Relaxed surfaces of ZrTe3 (P21/m)

Miller indices refer to the conventional cell with roughly a = 5.9 Å, b = 3.9 Å, c = 10.1 Å, beta = 97.9°. A slab's termination, or an adsorbate's site, needn't be the most stable one. Unless it was free, the lattice is the bulk crystal's, which may come from another functional.

A (001) slab (12 Te and 4 Zr atoms), relaxed in r2SCAN+rVV10:
16
Lattice="3.9435 0 0 0 5.902 0 0 0 31.9732" pbc="T T F"
Te 2.958 0.781 7.524
Te 2.958 3.555 7.518
Zr 0.986 2.171 9.236
Te 0.986 5.121 10.365
Te 2.958 2.175 11.454
Zr 2.958 5.124 12.587
Te 0.986 0.637 14.261
Te 0.986 3.742 14.322
Te 2.958 2.161 17.652
Te 2.958 5.265 17.712
Zr 0.986 0.778 19.386
Te 0.986 3.727 20.52
Te 2.958 0.781 21.608
Zr 2.958 3.731 22.737
Te 0.986 5.121 24.449
Te 0.986 2.347 24.455
